Relaxed surfaces of Sr10GaGe5 (I422)

Miller indices refer to the conventional cell with roughly a = 8.2 Å, c = 15.9 Å. A slab's termination, or an adsorbate's site, needn't be the most stable one. Unless it was free, the lattice is the bulk crystal's, which may come from another functional.

A (112) slab (3 Ga, 15 Ge and 30 Sr atoms, net moment 2.4 μB), relaxed in r2SCAN:
48
Lattice="9.8443 0 0 0 11.59 0 0 0 29.2806" pbc="T T F"
Sr 0.23 11.551 7.954
Sr 1.972 8.065 8.396
Sr 6.387 6.595 8.709
Sr 6.105 10.765 8.691
Ge 8.746 8.846 8.873
Sr 1.103 3.308 9.633
Ge 8.018 1.629 9.833
Ga 2.959 11.556 9.965
Ge 7.932 4.139 10.07
Sr 4.933 2.913 10.195
Ge 3.247 5.794 10.153
Ge 7.173 8.707 10.989
Sr 9.706 6.644 11.176
Sr 9.723 10.727 11.392
Sr 3.955 8.694 11.655
Sr 6.216 0.029 12.298
Sr 6.17 5.789 12.291
Sr 8.547 2.866 12.988
Sr 2.707 0.877 13.327
Sr 2.754 4.976 13.329
Ge 5.308 2.893 13.582
Sr 7.531 8.732 14.296
Ge 9.455 0.036 14.64
Ga 9.455 5.806 14.64
Ge 4.533 7.429 14.64
Ge 4.533 10.041 14.64
Sr 1.534 8.732 14.984
Ge 3.757 2.893 15.699
Sr 6.358 0.877 15.954
Sr 6.311 4.976 15.952
Sr 0.518 2.866 16.293
Sr 2.849 0.029 16.982
Sr 2.895 5.789 16.989
Sr 5.11 8.694 17.626
Sr 9.186 10.727 17.888
Sr 9.203 6.644 18.105
Ge 1.892 8.707 18.291
Sr 4.132 2.913 19.085
Ge 5.818 5.794 19.128
Ge 1.133 4.139 19.21
Ga 6.106 11.556 19.316
Ge 1.048 1.629 19.447
Sr 7.962 3.308 19.648
Ge 0.319 8.846 20.408
Sr 2.678 6.595 20.572
Sr 2.96 10.765 20.59
Sr 7.093 8.065 20.884
Sr 8.835 11.551 21.327

A (001) slab (2 Ga, 10 Ge and 20 Sr atoms, net moment 1.9 μB), relaxed in r2SCAN with the first 10 atoms held:
32
Lattice="8.1954 0 0 0 8.1954 0 0 0 31.3159" pbc="T T F"
Sr 5.493 1.513 13.908
Sr 1.513 2.702 13.908
Sr 6.682 5.493 13.908
Sr 2.702 6.682 13.908
Ga 0 0 15.658
Ge 4.098 4.098 15.658
Sr 2.702 1.513 17.408
Sr 6.682 2.702 17.408
Sr 1.513 5.493 17.408
Sr 5.493 6.682 17.408
Ge 0 0 8.438
Sr 5.619 1.419 9.46
Sr 1.419 2.576 9.46
Sr 6.776 5.619 9.46
Sr 2.576 6.776 9.46
Ge 3.2 0.945 11.649
Ge 7.251 3.2 11.649
Ge 0.945 4.996 11.649
Ge 4.996 7.251 11.649
Sr 4.098 4.098 11.699
Sr 0 0 11.793
Sr 0 0 19.376
Sr 4.098 4.098 19.621
Ge 5.035 0.918 19.71
Ge 0.918 3.16 19.71
Ge 7.278 5.035 19.71
Ge 3.16 7.278 19.71
Sr 2.617 1.462 21.828
Sr 6.733 2.617 21.828
Sr 1.462 5.579 21.828
Sr 5.579 6.733 21.828
Ga 4.098 4.098 23.057

A (102) slab (4 Ga, 20 Ge and 40 Sr atoms, net moment 4 μB), relaxed in r2SCAN with the first 32 atoms held:
64
Lattice="8.1954 0 0 0 22.8467 0 0 0 25.2463" pbc="T T F"
Ge 7.275 0.492 10.555
Ge 0.92 11.916 10.555
Sr 6.682 20.125 10.569
Sr 1.395 8.617 10.651
Sr 5.611 3.324 10.913
Sr 2.702 14.663 10.995
Sr 4.098 11.153 11.09
Ge 0 5.544 11.196
Ga 0 16.967 11.196
Sr 4.098 22.781 11.301
Sr 2.702 19.272 11.397
Sr 5.611 7.764 11.479
Sr 1.395 2.471 11.741
Ge 7.275 10.595 11.837
Sr 6.682 13.81 11.823
Ge 0.92 22.018 11.837
Sr 2.584 5.761 13.423
Ge 3.177 8.976 13.409
Ge 5.018 20.399 13.409
Sr 5.493 17.1 13.505
Sr 6.8 0.299 13.85
Sr 1.513 11.807 13.767
Sr 0 19.637 13.945
Ga 4.098 2.604 14.05
Ge 4.098 14.027 14.05
Sr 0 8.418 14.156
Sr 6.8 4.909 14.251
Sr 1.513 16.247 14.334
Sr 5.493 10.954 14.596
Ge 5.018 7.655 14.692
Ge 3.177 19.079 14.692
Sr 2.584 22.293 14.678
Sr 2.81 11.586 7.744
Sr 5.302 0.009 7.795
Ge 5.067 3.325 7.834
Ge 3.142 14.827 7.864
Sr 1.857 17.765 8.023
Sr 6.498 6.233 8.142
Sr 8.178 2.697 8.272
Sr 0.034 14.304 8.504
Sr 6.725 10.711 8.625
Ga 4.171 8.559 8.732
Ge 4.04 20.001 8.657
Sr 1.577 22.028 8.71
Sr 5.436 16.912 8.837
Ge 3.112 2.107 8.89
Sr 2.707 5.369 8.864
Ge 5.088 13.554 8.884
Sr 1.339 2.66 16.41
Ge 0.991 6.017 16.362
Sr 6.804 14.202 16.382
Ge 7.21 17.464 16.356
Ga 0.073 11.013 16.514
Sr 5.675 20.39 16.537
Sr 2.627 8.86 16.621
Ge 8.138 22.417 16.59
Sr 4.132 5.267 16.742
Sr 4.08 16.874 16.974
Sr 2.4 13.339 17.104
Sr 5.954 1.806 17.223
Ge 7.24 4.744 17.382
Ge 0.969 16.246 17.412
Sr 6.908 7.985 17.502
Sr 1.204 19.562 17.452

A (103) slab (3 Ga, 15 Ge and 30 Sr atoms, net moment 2.6 μB), relaxed in r2SCAN with the first 19 atoms held:
48
Lattice="8.1954 0 0 -4.0977 14.6441 0 0 0 28.7605" pbc="T T F"
Ga 4.098 0.885 12.154
Sr 2.584 4.104 12.154
Sr -1.513 12.31 12.153
Sr 6.8 3.106 12.8
Ge 3.177 7.26 12.767
Sr 0 6.567 13.39
Sr 1.513 9.967 13.67
Ge 5.018 5.714 13.767
Sr 5.493 8.969 14.316
Sr 1.395 0.565 14.445
Ge 4.098 12.089 14.38
Ge 0.92 3.82 14.994
Sr 1.513 14.211 15.091
Sr 4.098 2.967 15.37
Ge 7.275 2.274 15.994
Sr 2.702 6.428 15.961
Sr -1.513 5.43 16.607
Ga 0 8.649 16.607
Sr -1.513 11.868 16.607
Sr 2.797 11.167 7.787
Ga 4.101 8.182 8.157
Sr -1.505 10.083 8.468
Ge 3.161 14.233 8.559
Sr 6.014 2.469 9.075
Sr 0.05 13.627 9.105
Ge -3.094 12.784 9.277
Sr 1.348 1.41 9.845
Sr 1.387 7.287 9.912
Ge -0.034 4.38 10.292
Ge 0.919 10.779 10.403
Sr 5.675 6.451 10.61
Sr 4.052 9.868 11.037
Ge -0.879 9.162 11.489
Sr 2.723 13.384 11.627
Sr 2.698 10.8 17.141
Ge 3.184 0.384 17.296
Sr 4.064 14.263 17.709
Sr 1.583 3.109 18.09
Ge 0.941 13.431 18.32
Ge 4.062 5.123 18.48
Sr 5.454 2.217 18.79
Sr 5.43 8.143 18.924
Ge -3.12 11.469 19.471
Sr 1.902 7.112 19.637
Sr 0.019 10.567 19.727
Ge 3.132 9.941 20.154
Sr -1.442 14.064 20.319
Sr 2.702 12.933 20.983

A (112) slab with C added as an adsorbate (1 C, 2 Ga, 10 Ge and 20 Sr atoms), relaxed in RPBE with the first 20 atoms held:
33
Lattice="10.0446 0 0 0 11.7816 0 0 0 24.7881" pbc="T T F"
Sr 0.275 11.752 6.648
Sr 2.049 8.184 7.152
Sr 6.612 6.72 7.488
Sr 6.306 10.939 7.467
Ge 8.976 8.98 7.617
Sr 1.15 3.37 8.42
Ge 8.259 1.669 8.6
Ga 3.063 11.746 8.733
Ge 8.149 4.238 8.915
Sr 5.114 2.951 9.002
Ge 3.351 5.906 8.973
Ge 7.374 8.845 9.827
Sr 9.936 6.774 10.038
Sr 10.011 10.904 10.149
Sr 4.079 8.861 10.392
Sr 6.316 5.903 11.133
Sr 6.544 0.012 11.156
Sr 8.781 2.97 11.896
Sr 2.849 5.013 12.139
Sr 2.924 0.884 12.251
Ge 5.457 2.942 12.425
Sr 7.759 8.98 13.288
Ge 9.532 11.765 13.345
Ge 4.736 10.143 13.354
Ge 4.69 7.551 13.659
C 9.248 4.523 14.048
Ga 10.035 6.237 14.001
Sr 1.733 9.311 13.959
Ge 3.894 3.074 14.682
Sr 6.229 0.794 14.807
Sr 6.726 4.863 14.762
Sr 0.63 2.555 15.057
Sr 3.064 5.923 15.828

A (112) slab with C added as an adsorbate (1 C, 2 Ga, 10 Ge and 20 Sr atoms), relaxed in RPBE with the first 20 atoms held:
33
Lattice="10.0446 0 0 0 11.7816 0 0 0 24.7881" pbc="T T F"
Sr 0.275 11.752 6.648
Sr 2.049 8.184 7.152
Sr 6.612 6.72 7.488
Sr 6.306 10.939 7.467
Ge 8.976 8.98 7.617
Sr 1.15 3.37 8.42
Ge 8.259 1.669 8.6
Ga 3.063 11.746 8.733
Ge 8.149 4.238 8.915
Sr 5.114 2.951 9.002
Ge 3.351 5.906 8.973
Ge 7.374 8.845 9.827
Sr 9.936 6.774 10.038
Sr 10.011 10.904 10.149
Sr 4.079 8.861 10.392
Sr 6.316 5.903 11.133
Sr 6.544 0.012 11.156
Sr 8.781 2.97 11.896
Sr 2.849 5.013 12.139
Sr 2.924 0.884 12.251
Ge 5.48 2.888 12.44
C 8.477 5.902 12.809
Sr 7.745 8.691 13.162
Ge 4.761 10.109 13.349
Ge 9.561 11.721 13.356
Ge 4.576 7.541 13.733
Ga 0.025 6.054 13.827
Sr 1.77 9.271 13.944
Ge 3.876 3.023 14.626
Sr 6.682 5.033 14.609
Sr 6.277 0.774 14.815
Sr 0.892 2.008 15.331
Sr 2.808 5.787 15.754

A (112) slab (2 Ga, 10 Ge and 20 Sr atoms), relaxed in RPBE with the first 20 atoms held:
32
Lattice="10.0446 0 0 0 11.7816 0 0 0 24.7881" pbc="T T F"
Sr 0.275 11.752 6.648
Sr 2.049 8.184 7.152
Sr 6.612 6.72 7.488
Sr 6.306 10.939 7.467
Ge 8.976 8.98 7.617
Sr 1.15 3.37 8.42
Ge 8.259 1.669 8.6
Ga 3.063 11.746 8.733
Ge 8.149 4.238 8.915
Sr 5.114 2.951 9.002
Ge 3.351 5.906 8.973
Ge 7.374 8.845 9.827
Sr 9.936 6.774 10.038
Sr 10.011 10.904 10.149
Sr 4.079 8.861 10.392
Sr 6.316 5.903 11.133
Sr 6.544 0.012 11.156
Sr 8.781 2.97 11.896
Sr 2.849 5.013 12.139
Sr 2.924 0.884 12.251
Ge 5.486 2.956 12.462
Ge 9.508 0.014 13.315
Sr 7.748 8.843 13.284
Ge 4.71 10.128 13.377
Ga 9.8 5.854 13.552
Ge 4.602 7.561 13.688
Sr 1.664 9.258 13.867
Ge 3.887 3.088 14.674
Sr 6.251 0.83 14.8
Sr 6.557 5.049 14.821
Sr 0.766 2.293 15.134
Sr 2.541 5.86 15.64
